Relaxed structures: C2/m CuAl(001) on Fm-3m Ar(110)

3 cells of CuAl(001) on 4 of Ar(110), with [1-10] along [1-1-2]; the film is strained by +4.0% and +0.2% in the plane and −1.1% along its normal. The learned potential PET-MAD placed the film on the substrate, for up to three pairs of terminations. DFT then relaxed up to 6 Å on each side of the interface, with the rest of the substrate held and the rest of the film rigid, and the same atoms of each slab alone.

The interface (45 Al, 40 Ar and 45 Cu atoms), relaxed in r2SCAN+rVV10:
130
Lattice="3.6603 5.1765 0 -10.981 5.1765 0 0 0 50.4" pbc="T T F"
Ar -1.846 2.585 7.545
Ar 1.814 2.585 7.545
Ar -5.506 7.762 7.545
Ar -1.846 7.762 7.545
Ar -7.33 5.165 9.47
Ar -3.669 5.165 9.47
Ar -0.009 5.165 9.47
Ar 3.651 5.165 9.47
Ar -1.841 2.585 11.38
Ar 1.82 2.585 11.38
Ar -5.501 7.761 11.38
Ar -1.841 7.761 11.38
Ar 0 0 13.377
Ar -7.321 5.176 13.377
Ar -3.66 5.176 13.377
Ar 0 5.176 13.377
Ar -5.491 2.588 15.207
Ar -1.83 2.588 15.207
Ar 1.83 2.588 15.207
Ar -5.49 7.765 15.207
Ar 0 0 17.038
Ar -7.321 5.176 17.038
Ar -3.66 5.176 17.038
Ar 0 5.176 17.038
Ar -5.491 2.588 18.868
Ar -1.83 2.588 18.868
Ar 1.83 2.588 18.868
Ar -5.49 7.765 18.868
Ar 3.62 5.145 20.782
Ar -7.059 5.305 20.952
Ar -0.104 5.549 21.336
Ar -3.574 4.114 21.617
Ar 1.737 2.571 22.41
Ar -4.454 7.494 22.611
Ar -1.635 2.257 24.152
Ar -10.082 4.808 24.369
Ar -1.941 5.741 24.536
Ar -4.944 3.916 25
Ar -7.156 6.62 25.137
Ar 1.185 4.272 25.326
Cu 0.407 1.321 27.863
Cu -2.072 2.129 27.887
Cu -2.034 4.734 27.911
Cu -4.466 8.225 27.92
Cu -6.928 9.072 27.937
Cu -4.453 5.634 27.998
Al -2.599 6.934 28.622
Al -8.808 5.172 28.745
Al -0.358 3.336 28.879
Al -6.261 4.389 28.949
Al -0.133 6.023 28.931
Al -8.723 7.836 28.925
Al -3.622 3.605 29.239
Al 2.521 5.395 29.26
Al -6.059 7.117 29.26
Cu 0.771 1.567 30.607
Cu -1.676 5.008 30.602
Cu -4.109 8.471 30.604
Cu 0.883 4.231 30.654
Cu -7.688 5.948 30.66
Cu -1.604 7.645 30.653
Al -1.044 2.865 31.837
Cu -3.443 3.761 31.846
Al -9.582 4.591 31.824
Al -5.833 4.662 31.834
Al -3.488 6.312 31.816
Al 0.266 6.392 31.833
Al -8.268 8.119 31.841
Cu 2.668 5.494 31.866
Cu -5.877 7.218 31.855
Cu -5.233 2.51 33.141
Cu 0.867 4.236 33.141
Cu -7.673 5.961 33.141
Cu 0.76 1.546 33.181
Cu -1.68 4.997 33.181
Cu -4.12 8.448 33.181
Al -3.396 3.819 34.441
Al 2.704 5.544 34.441
Al -5.836 7.27 34.441
Al -6.26 4.362 34.642
Al -0.16 6.088 34.642
Al -8.701 7.814 34.642
Al -0.58 3.18 34.84
Al -9.121 4.906 34.84
Al -3.021 6.631 34.84
Cu -2.295 2.001 36.101
Cu -4.843 2.763 36.139
Cu 1.257 4.489 36.139
Cu -4.736 5.452 36.101
Cu -7.283 6.214 36.139
Cu -7.176 8.903 36.101
Al -0.488 0.678 37.384
Cu -0.532 3.232 37.414
Al -6.684 4.06 37.447
Al -2.928 4.129 37.384
Cu -9.073 4.958 37.414
Al -0.583 5.785 37.447
Cu -2.973 6.683 37.414
Al -9.124 7.511 37.447
Al -5.368 7.58 37.384
Cu -2.322 1.969 38.694
Cu -4.858 2.765 38.7
Cu 1.242 4.49 38.7
Cu -4.762 5.42 38.694
Cu -7.298 6.216 38.7
Cu -7.202 8.871 38.694
Al -0.486 3.266 39.918
Al -9.027 4.992 39.918
Al -2.926 6.717 39.918
Al -3.311 3.855 40.156
Al 2.79 5.581 40.156
Al -5.751 7.306 40.156
Al -6.208 4.398 40.391
Al -0.107 6.123 40.391
Al -8.648 7.849 40.391
Cu 0.609 1.449 41.732
Cu -1.857 2.293 41.74
Cu -1.832 4.9 41.732
Cu -4.298 5.745 41.74
Cu -4.272 8.351 41.732
Cu -6.738 9.195 41.74
Al 0.118 3.69 42.678
Al -8.422 5.415 42.678
Al -2.322 7.141 42.678
Cu -6.102 4.469 42.848
Cu -0.002 6.195 42.848
Cu -8.542 7.92 42.848
Al -3.759 3.536 42.856
Al 2.341 5.262 42.856
Al -6.199 6.987 42.856

The strained slab of C2/m CuAl(001) alone (45 Al and 45 Cu atoms), relaxed in r2SCAN+rVV10:
90
Lattice="3.6603 5.1765 0 -10.981 5.1765 0 0 0 28.8" pbc="T T F"
Cu 0.414 1.313 6.92
Cu -2.056 2.139 6.984
Cu -2.027 4.745 6.991
Cu -4.457 8.238 6.969
Cu -6.932 9.066 6.982
Cu -4.433 5.653 7.082
Al -2.564 6.971 7.629
Al -0.31 3.359 7.891
Al -8.841 5.145 7.854
Al -6.264 4.414 7.994
Al -0.125 6.034 8.001
Al -8.706 7.817 7.973
Al -3.627 3.611 8.294
Al 2.522 5.381 8.305
Al -6.044 7.135 8.315
Cu 0.776 1.568 9.653
Cu 0.888 4.225 9.713
Cu -1.666 5.008 9.655
Cu -7.67 5.961 9.715
Cu -1.606 7.643 9.705
Cu -4.099 8.478 9.654
Al -1.035 2.867 10.888
Cu -3.433 3.764 10.896
Al -9.57 4.597 10.883
Al -5.818 4.668 10.879
Cu 2.679 5.498 10.914
Al -3.479 6.316 10.87
Al 0.278 6.398 10.879
Cu -5.862 7.225 10.91
Al -8.253 8.126 10.889
Cu 0.777 1.554 12.229
Cu -5.217 2.518 12.189
Cu 0.884 4.244 12.189
Cu -1.664 5.005 12.229
Cu -7.657 5.969 12.189
Cu -4.104 8.456 12.229
Al -3.38 3.826 13.489
Al 2.721 5.552 13.489
Al -5.82 7.277 13.489
Al -6.244 4.37 13.691
Al -0.143 6.096 13.691
Al -8.684 7.821 13.691
Al -0.564 3.188 13.888
Al -9.105 4.913 13.888
Al -3.004 6.639 13.888
Cu -2.279 2.009 15.15
Cu -4.719 5.46 15.15
Cu -7.159 8.911 15.15
Cu -4.827 2.771 15.187
Cu 1.274 4.497 15.187
Cu -7.267 6.222 15.187
Al -0.472 0.686 16.432
Al -2.912 4.137 16.432
Al -5.352 7.588 16.432
Cu -0.516 3.24 16.462
Al -6.668 4.068 16.495
Cu -9.057 4.966 16.462
Al -0.567 5.793 16.495
Cu -2.956 6.691 16.462
Al -9.108 7.519 16.495
Cu -2.305 1.976 17.742
Cu -4.842 2.772 17.748
Cu 1.259 4.498 17.748
Cu -4.746 5.428 17.742
Cu -7.282 6.223 17.748
Cu -7.186 8.878 17.742
Al -0.469 3.274 18.966
Al -9.01 4.999 18.966
Al -2.91 6.725 18.966
Al -0.854 0.412 19.204
Al -3.294 3.863 19.204
Al -5.735 7.314 19.204
Al -6.191 4.405 19.439
Al -0.091 6.131 19.439
Al -8.632 7.856 19.439
Cu 0.625 1.457 20.78
Cu -1.841 2.301 20.788
Cu -1.815 4.908 20.78
Cu -4.281 5.752 20.788
Cu -4.255 8.359 20.78
Cu -6.721 9.203 20.788
Al 0.135 3.697 21.726
Al -8.406 5.423 21.726
Al -2.305 7.148 21.726
Al -3.743 3.544 21.904
Cu -6.086 4.477 21.896
Al 2.358 5.269 21.904
Cu 0.015 6.202 21.896
Al -6.183 6.995 21.904
Cu -8.526 7.928 21.896

The interface (45 Al, 40 Ar and 45 Cu atoms), relaxed in r2SCAN+rVV10:
130
Lattice="3.6603 5.1765 0 -10.981 5.1765 0 0 0 50.4" pbc="T T F"
Ar -1.846 2.585 7.528
Ar 1.814 2.585 7.528
Ar -5.506 7.762 7.528
Ar -1.846 7.762 7.528
Ar -7.33 5.165 9.453
Ar -3.669 5.165 9.453
Ar -0.009 5.165 9.453
Ar 3.651 5.165 9.453
Ar -1.841 2.585 11.363
Ar 1.82 2.585 11.363
Ar -5.501 7.761 11.363
Ar -1.841 7.761 11.363
Ar 0 0 13.36
Ar -7.321 5.176 13.36
Ar -3.66 5.176 13.36
Ar 0 5.176 13.36
Ar -5.491 2.588 15.191
Ar -1.83 2.588 15.191
Ar 1.83 2.588 15.191
Ar -5.49 7.765 15.191
Ar 0 0 17.021
Ar -7.321 5.176 17.021
Ar -3.66 5.176 17.021
Ar 0 5.176 17.021
Ar -5.491 2.588 18.851
Ar -1.83 2.588 18.851
Ar 1.83 2.588 18.851
Ar -5.49 7.765 18.851
Ar -10.89 5.178 20.721
Ar -3.663 5.198 20.695
Ar 0.029 5.165 20.731
Ar -7.276 5.166 20.903
Ar -1.778 2.561 22.491
Ar -1.799 7.701 22.635
Ar -9.003 7.857 22.625
Ar -5.432 7.771 23.012
Ar -3.542 5.021 24.267
Ar 0.103 0.263 24.379
Ar 0.088 5.097 24.506
Ar -7.241 5.142 24.681
Cu -0.038 0.312 27.902
Al -2.381 1.249 27.898
Cu -2.476 3.765 27.899
Al -4.819 4.698 27.91
Cu -4.919 7.212 27.898
Al -7.265 8.139 27.891
Al -0.16 2.817 28.082
Al -8.709 4.531 28.101
Al -2.6 6.269 28.082
Cu -4.272 2.496 28.986
Cu -6.755 3.328 29.033
Cu 1.826 4.221 28.981
Cu -0.656 5.055 29.032
Cu -6.713 5.945 28.996
Cu -9.196 6.779 29.03
Al 0.075 0.392 30.37
Al -2.365 3.84 30.368
Al -4.805 7.291 30.368
Al -5.259 4.388 30.592
Al 0.845 6.119 30.585
Al -7.694 7.847 30.581
Al 0.457 3.242 30.825
Al -8.086 4.968 30.833
Al -1.983 6.691 30.826
Cu -1.27 2.028 32.064
Cu -3.813 2.823 32.078
Cu 2.287 4.549 32.076
Cu -3.711 5.478 32.064
Cu -6.254 6.276 32.077
Cu -6.152 8.929 32.065
Al -1.893 4.183 33.333
Al -10.434 5.908 33.333
Al -4.334 7.633 33.333
Cu 0.502 3.286 33.362
Al -5.649 4.113 33.396
Cu -8.038 5.011 33.362
Al 0.451 5.839 33.396
Cu -1.938 6.737 33.362
Al -8.089 7.564 33.396
Cu -1.29 2.032 34.636
Cu -3.73 5.483 34.636
Cu -6.171 8.934 34.636
Cu -3.838 2.794 34.676
Cu 2.263 4.519 34.676
Cu -6.278 6.245 34.676
Al 0.547 3.34 35.937
Al -7.994 5.066 35.937
Al -1.893 6.791 35.937
Al 0.123 0.433 36.138
Al -2.317 3.884 36.138
Al -4.758 7.335 36.138
Al -5.178 4.428 36.335
Al 0.922 6.153 36.335
Al -7.618 7.878 36.335
Cu -0.9 2.285 37.635
Cu -0.793 4.973 37.597
Cu -3.34 5.736 37.635
Cu -9.333 6.699 37.597
Cu -3.233 8.424 37.597
Cu -5.78 9.187 37.635
Al -2.747 3.575 38.938
Al 1.035 3.668 38.916
Cu -5.125 4.486 38.909
Al 3.353 5.3 38.938
Al -7.506 5.393 38.916
Cu 0.976 6.211 38.909
Al -5.188 7.026 38.938
Al -1.405 7.119 38.916
Cu -7.565 7.937 38.909
Cu -0.874 2.315 40.098
Cu -3.314 5.766 40.098
Cu -5.754 9.217 40.098
Cu -0.79 4.961 40.163
Cu -9.331 6.686 40.163
Cu -3.231 8.412 40.163
Al -4.969 4.592 41.488
Al 1.131 6.317 41.488
Al -7.409 8.043 41.488
Al 0.149 0.447 41.822
Al -2.291 3.898 41.822
Al -4.732 7.349 41.822
Al 0.294 3.139 41.961
Al -8.246 4.864 41.961
Al -2.146 6.59 41.961
Cu -4.046 2.655 42.812
Cu 2.055 4.38 42.812
Cu -6.486 6.106 42.812
Cu -6.527 3.491 42.896
Cu -0.427 5.216 42.896
Cu -8.967 6.942 42.896

The strained slab of C2/m CuAl(001) alone (45 Al and 45 Cu atoms), relaxed in r2SCAN+rVV10:
90
Lattice="3.6603 5.1765 0 -10.981 5.1765 0 0 0 28" pbc="T T F"
Cu -0.038 0.308 6.499
Al -2.382 1.24 6.491
Cu -2.479 3.759 6.499
Al -4.823 4.691 6.491
Cu -4.919 7.21 6.499
Al -7.263 8.142 6.49
Al -0.162 2.81 6.684
Al -8.703 4.535 6.685
Al -2.602 6.261 6.684
Cu -4.271 2.494 7.592
Cu -6.756 3.324 7.626
Cu 1.829 4.219 7.591
Cu -0.655 5.05 7.627
Cu -6.711 5.945 7.593
Cu -9.196 6.775 7.628
Al 0.072 0.392 8.963
Al -2.367 3.842 8.964
Al -4.808 7.294 8.964
Al -5.259 4.392 9.179
Al 0.841 6.117 9.179
Al -7.698 7.844 9.179
Al 0.452 3.24 9.423
Al -8.09 4.967 9.423
Al -1.989 6.692 9.423
Cu -1.275 2.025 10.657
Cu -3.816 2.821 10.667
Cu 2.284 4.547 10.667
Cu -3.715 5.476 10.657
Cu -6.256 6.272 10.667
Cu -6.155 8.927 10.658
Al -1.897 4.179 11.923
Al -10.437 5.905 11.923
Al -4.337 7.63 11.923
Cu 0.499 3.283 11.953
Al -5.652 4.11 11.986
Cu -8.041 5.008 11.953
Al 0.448 5.836 11.986
Cu -1.941 6.734 11.953
Al -8.093 7.561 11.986
Cu -1.293 2.029 13.226
Cu -3.733 5.48 13.226
Cu -6.174 8.931 13.226
Cu -3.841 2.791 13.266
Cu 2.26 4.516 13.266
Cu -6.281 6.242 13.266
Al 0.544 3.337 14.527
Al -7.997 5.063 14.527
Al -1.896 6.788 14.527
Al 0.12 0.43 14.728
Al -2.32 3.881 14.728
Al -4.761 7.332 14.728
Al -5.181 4.424 14.925
Al 0.919 6.15 14.925
Al -7.622 7.875 14.925
Cu -0.903 2.282 16.224
Cu -0.796 4.97 16.187
Cu -3.343 5.733 16.224
Cu -9.336 6.696 16.187
Cu -3.236 8.421 16.187
Cu -5.784 9.184 16.224
Al -2.75 3.571 17.528
Al 1.032 3.665 17.506
Cu -5.128 4.482 17.499
Al 3.35 5.297 17.528
Al -7.509 5.39 17.506
Cu 0.973 6.208 17.499
Al -5.191 7.022 17.528
Al -1.408 7.115 17.506
Cu -7.568 7.934 17.499
Cu -0.877 2.312 18.688
Cu -3.317 5.763 18.688
Cu -5.757 9.214 18.688
Cu -0.793 4.958 18.753
Cu -9.334 6.683 18.753
Cu -3.234 8.409 18.753
Al -4.972 4.589 20.078
Al 1.128 6.314 20.078
Al -7.412 8.04 20.078
Al 0.146 0.444 20.412
Al -2.294 3.895 20.412
Al -4.734 7.346 20.412
Al 0.291 3.136 20.551
Al -8.249 4.861 20.551
Al -2.149 6.587 20.551
Cu -4.049 2.652 21.402
Cu 2.052 4.377 21.402
Cu -6.489 6.103 21.402
Cu -6.53 3.487 21.486
Cu -0.43 5.213 21.486
Cu -8.97 6.939 21.486

The interface (45 Al, 40 Ar and 45 Cu atoms), relaxed in r2SCAN+rVV10:
130
Lattice="3.6603 5.1765 0 -10.981 5.1765 0 0 0 48" pbc="T T F"
Ar -1.846 2.585 6.662
Ar 1.814 2.585 6.662
Ar -5.506 7.762 6.662
Ar -1.846 7.762 6.662
Ar -7.33 5.165 8.586
Ar -3.669 5.165 8.586
Ar -0.009 5.165 8.586
Ar 3.651 5.165 8.586
Ar -1.841 2.585 10.497
Ar 1.82 2.585 10.497
Ar -5.501 7.761 10.497
Ar -1.841 7.761 10.497
Ar 0 0 12.494
Ar -7.321 5.176 12.494
Ar -3.66 5.176 12.494
Ar 0 5.176 12.494
Ar -5.491 2.588 14.325
Ar -1.83 2.588 14.325
Ar 1.83 2.588 14.325
Ar -5.49 7.765 14.325
Ar 0 0 16.155
Ar -7.321 5.176 16.155
Ar -3.66 5.176 16.155
Ar 0 5.176 16.155
Ar -5.491 2.588 17.985
Ar -1.83 2.588 17.985
Ar 1.83 2.588 17.985
Ar -5.49 7.765 17.985
Ar -0.047 5.139 19.767
Ar -7.324 5.252 19.824
Ar -3.7 5.208 19.928
Ar -7.407 10.223 19.924
Ar -1.872 2.526 21.65
Ar -1.83 7.757 21.765
Ar -5.34 7.974 21.849
Ar -9.351 7.479 21.966
Ar -0.025 5.178 23.295
Ar -7.006 5.388 23.382
Ar -3.555 4.993 23.62
Ar 3.416 4.841 23.661
Cu -0.035 2.382 26.406
Cu -6.268 3.16 26.409
Cu -8.579 4.111 26.415
Cu -0.165 4.881 26.402
Cu -2.479 5.841 26.404
Cu -8.708 6.61 26.407
Al -1.988 3.592 27.439
Al 1.81 3.693 27.38
Al -6.736 5.417 27.405
Al -4.435 7.045 27.435
Al -0.631 7.145 27.378
Cu -1.931 1.047 27.541
Al -10.528 5.321 27.455
Cu -6.815 7.949 27.545
Cu -4.375 4.496 27.551
Cu -0.174 2.289 28.873
Cu -6.128 3.263 28.89
Cu -0.026 4.989 28.88
Cu -2.616 5.74 28.865
Cu -8.567 6.715 28.889
Cu -5.054 9.187 28.876
Al -1.863 1.101 30.113
Al -4.303 4.553 30.117
Al -6.743 8.001 30.116
Al 1.395 3.406 30.254
Al -7.148 5.127 30.261
Al -1.044 6.854 30.252
Al -1.529 3.909 30.452
Al -10.071 5.637 30.458
Al -3.971 7.361 30.457
Cu -3.217 2.745 31.759
Cu -5.765 3.507 31.797
Cu 2.883 4.47 31.759
Cu 0.335 5.233 31.797
Cu -5.658 6.196 31.759
Cu -8.205 6.959 31.797
Al -1.41 1.422 33.042
Al -3.85 4.873 33.042
Al -6.29 8.324 33.042
Al 0.935 3.078 33.105
Cu -1.454 3.976 33.072
Al -7.606 4.804 33.105
Cu -9.995 5.702 33.072
Al -1.506 6.529 33.105
Cu -3.895 7.427 33.072
Cu -3.247 2.723 34.346
Cu 2.854 4.448 34.346
Cu -5.687 6.174 34.346
Cu -5.794 3.484 34.386
Cu 0.306 5.21 34.386
Cu -8.235 6.935 34.386
Al -1.41 4.031 35.646
Al -9.95 5.757 35.646
Al -3.85 7.482 35.646
Al -1.834 1.124 35.847
Al -4.274 4.575 35.847
Al -6.714 8.026 35.847
Al 1.406 3.393 36.045
Al -7.135 5.118 36.045
Al -1.034 6.844 36.045
Cu -0.309 2.207 37.309
Cu -2.854 2.989 37.305
Cu 3.246 4.714 37.305
Cu -2.749 5.657 37.309
Cu -5.295 6.44 37.305
Cu -5.189 9.108 37.309
Al -0.925 4.356 38.541
Al -9.465 6.081 38.541
Al -3.365 7.807 38.541
Cu 1.473 3.464 38.584
Al -4.676 4.289 38.599
Cu -7.068 5.19 38.584
Al 1.424 6.015 38.599
Cu -0.967 6.915 38.584
Al -7.117 7.74 38.599
Cu -0.317 2.194 39.917
Cu -2.837 3.001 39.941
Cu 3.263 4.726 39.941
Cu -2.757 5.645 39.917
Cu -5.277 6.452 39.941
Cu -5.197 9.096 39.917
Al 1.474 3.459 41.168
Al -7.067 5.185 41.168
Al -0.966 6.91 41.168
Al -1.99 1.012 41.38
Al -1.151 4.193 41.353
Al -4.431 4.463 41.38
Al -9.692 5.919 41.353
Al -3.592 7.644 41.353
Al -6.871 7.914 41.38

The strained slab of C2/m CuAl(001) alone (45 Al and 45 Cu atoms), relaxed in r2SCAN+rVV10:
90
Lattice="3.6603 5.1765 0 -10.981 5.1765 0 0 0 28" pbc="T T F"
Cu -0.024 2.397 6.501
Cu -6.26 3.166 6.5
Cu -8.566 4.122 6.501
Cu -0.159 4.892 6.499
Cu -2.465 5.848 6.501
Cu -8.699 6.617 6.499
Al -1.981 3.603 7.529
Al 1.818 3.703 7.477
Al -10.521 5.328 7.53
Al -6.723 5.428 7.478
Al -4.421 7.054 7.53
Al -0.622 7.153 7.477
Cu -1.923 1.055 7.639
Cu -4.364 4.507 7.639
Cu -6.804 7.958 7.639
Cu -0.165 2.297 8.962
Cu -6.116 3.274 8.979
Cu -0.015 4.999 8.978
Cu -2.605 5.747 8.963
Cu -8.556 6.725 8.979
Cu -5.045 9.199 8.963
Al -1.85 1.111 10.206
Al -4.292 4.562 10.206
Al -6.732 8.012 10.206
Al 1.404 3.413 10.346
Al -7.136 5.139 10.345
Al -1.035 6.864 10.345
Al -1.519 3.919 10.544
Al -10.059 5.643 10.544
Al -3.96 7.37 10.545
Cu -3.206 2.755 11.847
Cu 2.895 4.48 11.847
Cu -5.646 6.206 11.847
Cu -5.754 3.518 11.885
Cu 0.347 5.243 11.885
Cu -8.194 6.968 11.885
Al -1.399 1.432 13.13
Al -3.839 4.883 13.13
Al -6.279 8.334 13.13
Al 0.946 3.088 13.193
Cu -1.443 3.986 13.16
Al -7.595 4.814 13.193
Cu -9.984 5.712 13.16
Al -1.494 6.539 13.193
Cu -3.883 7.438 13.16
Cu -3.235 2.733 14.434
Cu 2.865 4.458 14.434
Cu -5.676 6.184 14.434
Cu -5.783 3.494 14.474
Cu 0.318 5.22 14.474
Cu -8.223 6.945 14.474
Al -1.398 4.041 15.734
Al -9.939 5.767 15.734
Al -3.839 7.492 15.734
Al -1.822 1.134 15.935
Al -4.263 4.585 15.935
Al -6.703 8.036 15.935
Al 1.417 3.403 16.133
Al -7.123 5.128 16.133
Al -1.023 6.854 16.133
Cu -0.297 2.216 17.397
Cu -2.843 2.999 17.392
Cu 3.258 4.724 17.392
Cu -2.738 5.667 17.397
Cu -5.283 6.45 17.392
Cu -5.178 9.118 17.397
Al -0.913 4.366 18.629
Al -9.454 6.091 18.629
Al -3.353 7.817 18.629
Cu 1.485 3.474 18.672
Al -4.665 4.299 18.687
Cu -7.056 5.2 18.672
Al 1.436 6.025 18.687
Cu -0.955 6.925 18.672
Al -7.105 7.75 18.687
Cu -0.305 2.204 20.005
Cu -2.826 3.011 20.029
Cu 3.275 4.736 20.029
Cu -2.746 5.655 20.005
Cu -5.266 6.462 20.029
Cu -5.186 9.106 20.005
Al 1.486 3.469 21.256
Al -7.055 5.195 21.256
Al -0.955 6.92 21.256
Al -1.14 4.203 21.441
Al -9.681 5.929 21.441
Al -3.58 7.654 21.441
Al -1.979 1.022 21.468
Al -4.419 4.473 21.468
Al -6.859 7.924 21.468
